Relaxed point defects in CuInSe2 (I-42d)

Each is one defect in a periodic cell, named by the atoms that it adds and removes. Nearby atoms may have rearranged, and its site needn't be the most stable one. Unless it was free, the lattice is the bulk crystal's, which may come from another functional.

One interstitial O atom (Cu12In12OSe24), loosely relaxed in r2SCAN:
49
Lattice="2.9021 -8.7064 -5.8347 2.9021 8.7064 -5.8347 8.7064 -2.9021 5.8347" pbc="T T T"
Cu 5.508 -3.111 -8.986
In 8.675 -0.081 -8.75
Cu 5.743 2.901 -8.692
Se 7.105 -1.722 -7.398
Se 4.209 1.774 -7.171
Se 4.334 -4.175 -7.127
Cu 8.686 -2.919 -5.968
In 5.728 -0.001 -5.894
In 5.835 -5.811 -5.773
Cu 8.7 2.877 -5.829
Se 9.977 -1.456 -4.486
Se 7.462 -4.326 -4.375
Se 7.417 1.378 -4.434
Se 4.178 -7.237 -4.316
Se 13.238 -4.108 -4.35
Se 4.181 -1.443 -4.35
Se 4.45 4.31 -4.328
Cu 8.664 -0.092 -3.011
Cu 8.642 -5.804 -2.87
In 5.82 -2.908 -2.945
In 11.536 -2.797 -2.867
Cu 2.926 -0.055 -2.837
In 5.99 2.876 -2.818
Se 10.306 -10.209 -1.591
Se 10.091 1.266 -1.647
Se 7.21 -7.139 -1.46
Se 4.388 -4.533 -1.48
Se 10.147 -4.533 -1.471
Se 7.241 -1.289 -1.461
Se 4.352 1.31 -1.462
Se 1.461 -1.318 -1.404
Se 7.42 4.468 -1.354
Cu 11.636 -11.487 -0.062
In 8.77 -8.747 -0.094
In 3.018 -2.898 0.018
In 8.658 -2.948 -0.015
Cu 5.783 0.009 -0.02
Cu 11.563 -5.763 0.059
Cu 11.301 0.241 0.21
In 8.899 2.764 0.221
Se 10.327 -7.283 1.446
O 10.303 1.477 1.416
Se 7.061 -4.382 1.46
Se 10.332 -1.628 1.47
Se 4.587 -1.455 1.497
Se 6.962 1.493 1.456
In 8.896 0.225 2.684
In 8.734 -5.802 2.895
Cu 5.88 -2.9 2.995

One interstitial O atom (Cu12In12OSe24, charge -1, atomic moments summing to 0.9 μB), loosely relaxed in r2SCAN:
49
Lattice="2.9021 -8.7064 -5.8347 2.9021 8.7064 -5.8347 8.7064 -2.9021 5.8347" pbc="T T T"
Cu 5.492 -3.101 -8.972
In 8.685 -0.077 -8.738
Cu 5.752 2.87 -8.688
Se 7.126 -1.71 -7.398
Se 4.234 1.728 -7.175
Se 4.345 -4.181 -7.104
Cu 8.7 -2.923 -5.98
Cu 2.933 -8.558 -5.894
In 5.753 -0.008 -5.902
In 5.853 -5.808 -5.776
Cu 8.697 2.878 -5.831
Se 9.983 -1.471 -4.489
Se 7.476 -4.316 -4.376
Se 13.24 -4.102 -4.369
Se 4.192 -1.445 -4.354
Se 7.415 1.382 -4.434
Se 4.212 -7.233 -4.322
Se 4.414 4.304 -4.324
Cu 8.679 -0.085 -3.024
Cu 8.647 -5.797 -2.862
In 5.828 -2.902 -2.943
In 11.568 -2.8 -2.885
Cu 2.912 -0.064 -2.852
In 5.981 2.881 -2.831
Se 10.3 -10.195 -1.589
Se 10.104 1.265 -1.641
Se 4.39 -4.529 -1.488
Se 10.166 -4.533 -1.476
Se 7.253 -1.281 -1.464
Se 4.345 1.307 -1.481
Se 7.224 -7.136 -1.448
Se 1.451 -1.319 -1.405
Se 7.425 4.459 -1.367
In 8.777 -8.744 -0.068
In 2.987 -2.916 0.014
In 8.674 -2.948 -0.023
Cu 5.765 -0.001 -0.031
Cu 11.563 -5.771 0.074
Cu 11.293 0.236 0.227
In 8.9 2.75 0.224
Se 6.931 1.493 1.444
Se 10.323 -7.279 1.469
Se 7.062 -4.368 1.45
Se 10.309 -1.63 1.476
Se 4.568 -1.464 1.486
O 10.226 1.497 1.456
In 8.884 0.245 2.691
In 8.714 -5.801 2.896
Cu 5.875 -2.885 2.991

One interstitial N atom (Cu12In12NSe24, charge -3), loosely relaxed in r2SCAN:
49
Lattice="2.9021 -8.7064 -5.8347 2.9021 8.7064 -5.8347 8.7064 -2.9021 5.8347" pbc="T T T"
Cu 5.491 -3.147 -9.019
In 8.699 -0.114 -8.728
Cu 5.728 2.835 -8.685
Se 7.139 -1.76 -7.416
Se 4.401 -4.178 -7.063
Se 4.219 1.783 -7.114
Cu 8.753 -2.933 -6.015
In 5.791 0.015 -5.977
Cu 2.945 -8.503 -5.92
Cu 8.652 2.886 -5.87
Cu 2.936 -2.812 -5.774
In 5.886 -5.774 -5.738
Se 10.005 -1.45 -4.534
Se 7.444 1.357 -4.456
Se 7.53 -4.266 -4.363
Se 13.294 -4.007 -4.357
Se 4.226 -1.366 -4.356
Se 4.257 -7.238 -4.306
Se 4.442 4.302 -4.298
In 5.844 -2.857 -2.988
Cu 8.753 -0.067 -3.034
In 11.636 -2.726 -2.914
Cu 2.873 -0.053 -2.859
Cu 8.655 -5.779 -2.845
In 6.039 2.888 -2.848
Se 10.177 1.281 -1.696
Se 10.314 -10.159 -1.647
Se 7.228 -7.121 -1.454
Se 4.39 -4.496 -1.548
Se 10.23 -4.516 -1.517
Se 7.292 -1.268 -1.506
Se 4.326 1.345 -1.518
Se 1.437 -1.331 -1.422
Se 7.49 4.449 -1.359
In 8.812 -8.723 -0.09
In 8.718 -2.958 -0.063
Cu 5.741 -0.019 -0.119
In 2.963 -2.937 0.002
Cu 11.257 0.345 0.295
In 8.917 2.745 0.261
Se 10.389 -7.256 1.423
Se 7.043 -4.343 1.373
Se 10.301 -1.664 1.441
Se 4.574 -1.471 1.448
Se 6.79 1.52 1.378
N 10.191 1.541 1.463
In 8.861 0.328 2.616
In 8.701 -5.802 2.809
Cu 5.881 -2.887 2.963

One interstitial N atom (Cu12In12NSe24, charge -1, atomic moments summing to 1.6 μB), loosely relaxed in r2SCAN:
49
Lattice="2.9021 -8.7064 -5.8347 2.9021 8.7064 -5.8347 8.7064 -2.9021 5.8347" pbc="T T T"
Cu 5.481 -3.151 -9.048
In 8.687 -0.076 -8.728
Cu 5.73 2.859 -8.666
Se 7.127 -1.7 -7.39
Se 4.373 -4.179 -7.074
Se 4.22 1.733 -7.149
Cu 8.698 -2.921 -5.98
Cu 2.935 -8.523 -5.886
In 5.743 -0.006 -5.903
Cu 2.876 -2.85 -5.766
Cu 8.69 2.873 -5.829
In 5.864 -5.801 -5.741
Se 9.992 -1.475 -4.499
Se 7.507 -4.32 -4.362
Se 13.248 -4.061 -4.365
Se 7.399 1.389 -4.431
Se 4.219 -7.226 -4.301
Se 4.203 -1.443 -4.34
Se 4.422 4.326 -4.322
Cu 8.682 -0.091 -3.039
Cu 8.671 -5.836 -2.876
In 5.842 -2.91 -2.946
In 11.576 -2.785 -2.88
Cu 2.897 -0.082 -2.852
In 5.957 2.846 -2.807
Se 10.11 1.258 -1.673
Se 10.293 -10.192 -1.596
Se 4.383 -4.529 -1.487
Se 10.18 -4.546 -1.494
Se 7.264 -1.288 -1.469
Se 4.323 1.288 -1.465
Se 7.229 -7.133 -1.441
Se 1.418 -1.313 -1.407
Se 7.412 4.453 -1.381
In 8.785 -8.737 -0.06
In 8.694 -2.963 -0.034
In 2.98 -2.889 -0.024
Cu 5.755 -0.027 -0.028
In 8.892 2.776 0.199
Cu 11.268 0.342 0.314
Se 7.066 -4.371 1.437
Se 6.924 1.466 1.418
Se 10.349 -7.275 1.457
Se 10.322 -1.654 1.465
Se 4.558 -1.482 1.491
N 10.179 1.519 1.461
In 8.891 0.23 2.709
In 8.715 -5.816 2.869
Cu 5.883 -2.896 2.986

One interstitial N atom (Cu12In12NSe24, charge +1), loosely relaxed in r2SCAN:
49
Lattice="2.9021 -8.7064 -5.8347 2.9021 8.7064 -5.8347 8.7064 -2.9021 5.8347" pbc="T T T"
Cu 5.915 -2.89 -8.778
Se 4.396 -4.161 -7.377
Se 7.359 -1.67 -7.3
Se 4.44 1.553 -7.315
In 5.786 -5.784 -5.887
Cu 8.842 -2.927 -5.859
In 5.895 -0.047 -5.857
Cu 3.014 2.823 -5.859
In 5.778 5.703 -5.855
Cu 8.727 2.879 -5.821
Se 9.087 -7.011 -4.698
Se 4.258 -7.29 -4.416
Se 7.393 -4.253 -4.43
Se 13.368 -4.322 -4.387
Se 4.19 -1.461 -4.445
Se 10.062 -1.485 -4.368
Se 7.494 1.398 -4.369
Se 4.235 4.259 -4.35
In 5.861 -8.755 -2.956
Cu 2.841 -0.095 -2.999
Cu 2.969 -5.868 -2.948
In 11.679 -2.958 -2.931
In 5.748 -2.876 -2.911
Cu 8.78 -0.022 -2.902
In 5.916 2.864 -2.883
Cu 8.771 5.696 -2.861
Cu 8.432 -5.638 -2.786
Se 10.221 -10.283 -1.564
Se 4.269 1.248 -1.581
Se 4.379 -4.572 -1.476
Se 10.148 -4.547 -1.493
Se 1.464 -1.337 -1.468
Se 7.25 -1.26 -1.473
Se 10.295 1.202 -1.495
Se 7.253 -7.164 -1.399
Se 7.396 4.404 -1.373
Cu 5.509 -0.216 -0.154
Cu 11.633 -5.846 -0.069
Cu 0.04 0.053 -0.077
In 8.8 -8.761 0.013
In 8.708 -2.903 -0.01
In 8.96 2.805 0.047
N 7.933 1.429 1.346
Se 10.423 -7.299 1.433
Se 7.13 -4.396 1.446
Se 10.368 -1.477 1.404
Se 4.516 -1.634 1.493
In 8.752 0.06 2.785
In 8.773 -5.858 2.86

One interstitial N atom (Cu12In12NSe24, charge -2, atomic moments summing to 0.8 μB), loosely relaxed in r2SCAN:
49
Lattice="2.9021 -8.7064 -5.8347 2.9021 8.7064 -5.8347 8.7064 -2.9021 5.8347" pbc="T T T"
Cu 5.465 -3.128 -9.031
In 8.706 -0.084 -8.738
Cu 5.771 2.867 -8.718
Se 7.142 -1.71 -7.416
Se 4.26 1.768 -7.173
Se 4.377 -4.149 -7.086
Cu 8.725 -2.921 -6.016
Cu 2.952 -8.514 -5.924
In 5.786 0.016 -5.943
In 5.881 -5.775 -5.786
Cu 2.903 -2.813 -5.772
Cu 8.696 2.895 -5.848
Se 10.02 -1.476 -4.53
Se 7.501 -4.28 -4.386
Se 13.282 -4.029 -4.364
Se 4.215 -1.381 -4.361
Se 7.46 1.365 -4.449
Se 4.261 -7.228 -4.336
Se 4.451 4.302 -4.32
In 5.838 -2.87 -2.983
Cu 8.728 -0.113 -3.049
Cu 8.637 -5.767 -2.852
In 11.617 -2.757 -2.899
Cu 2.888 -0.044 -2.861
In 6.037 2.89 -2.856
Se 10.125 1.265 -1.692
Se 10.317 -10.167 -1.637
Se 4.411 -4.509 -1.526
Se 10.203 -4.514 -1.511
Se 7.273 -1.273 -1.493
Se 4.345 1.338 -1.522
Se 7.233 -7.122 -1.45
Se 1.457 -1.324 -1.416
Se 7.466 4.456 -1.362
In 8.81 -8.729 -0.089
In 8.705 -2.945 -0.054
Cu 5.746 -0.006 -0.089
In 2.993 -2.93 0.001
In 8.892 2.754 0.247
Cu 11.251 0.321 0.267
Se 10.363 -7.25 1.435
Se 7.081 -4.357 1.42
Se 10.311 -1.638 1.442
Se 6.819 1.521 1.41
N 10.214 1.531 1.437
Se 4.578 -1.468 1.465
In 8.865 0.314 2.632
In 8.721 -5.808 2.867
Cu 5.885 -2.888 2.972

One interstitial N atom (Cu12In12NSe24, atomic moments summing to 0.7 μB), loosely relaxed in r2SCAN:
49
Lattice="2.9021 -8.7064 -5.8347 2.9021 8.7064 -5.8347 8.7064 -2.9021 5.8347" pbc="T T T"
Cu 5.907 -2.888 -8.763
Se 4.417 -4.173 -7.343
Se 7.355 -1.664 -7.287
Se 4.435 1.552 -7.323
In 5.831 -5.778 -5.863
Cu 3.004 2.823 -5.862
Cu 8.816 -2.958 -5.844
In 5.879 -0.048 -5.848
Cu 8.675 2.882 -5.795
In 5.762 5.708 -5.841
Se 4.262 -7.274 -4.416
Se 7.375 -4.258 -4.387
Se 13.388 -4.296 -4.388
Se 4.176 -1.464 -4.447
Se 10.061 -1.493 -4.386
Se 7.448 1.407 -4.344
Se 4.219 4.259 -4.338
Cu 2.96 -5.86 -2.953
Cu 2.831 -0.101 -3.003
In 5.858 -8.748 -2.949
In 11.669 -2.964 -2.937
In 5.742 -2.866 -2.914
Cu 8.768 -0.039 -2.926
Cu 8.753 5.71 -2.868
Cu 8.472 -5.71 -2.804
In 5.874 2.855 -2.831
Se 10.224 -10.261 -1.59
Se 4.223 1.248 -1.579
Se 4.361 -4.563 -1.474
Se 10.15 -4.572 -1.517
Se 1.451 -1.338 -1.473
Se 7.24 -1.257 -1.471
Se 10.297 1.198 -1.529
Se 7.206 -7.144 -1.381
Se 7.396 4.405 -1.371
Cu 11.631 -5.841 -0.073
In 8.692 -2.927 -0.056
Cu 5.536 -0.164 -0.136
In 8.775 -8.75 -0.024
In 8.994 2.814 0.039
Se 6.314 1.676 1.17
Se 10.409 -7.3 1.41
Se 7.114 -4.391 1.439
Se 10.367 -1.525 1.365
N 8.097 1.438 1.376
Se 4.499 -1.614 1.477
In 8.77 -5.854 2.845
In 8.83 0.046 2.785
Cu 8.746 -2.822 5.746
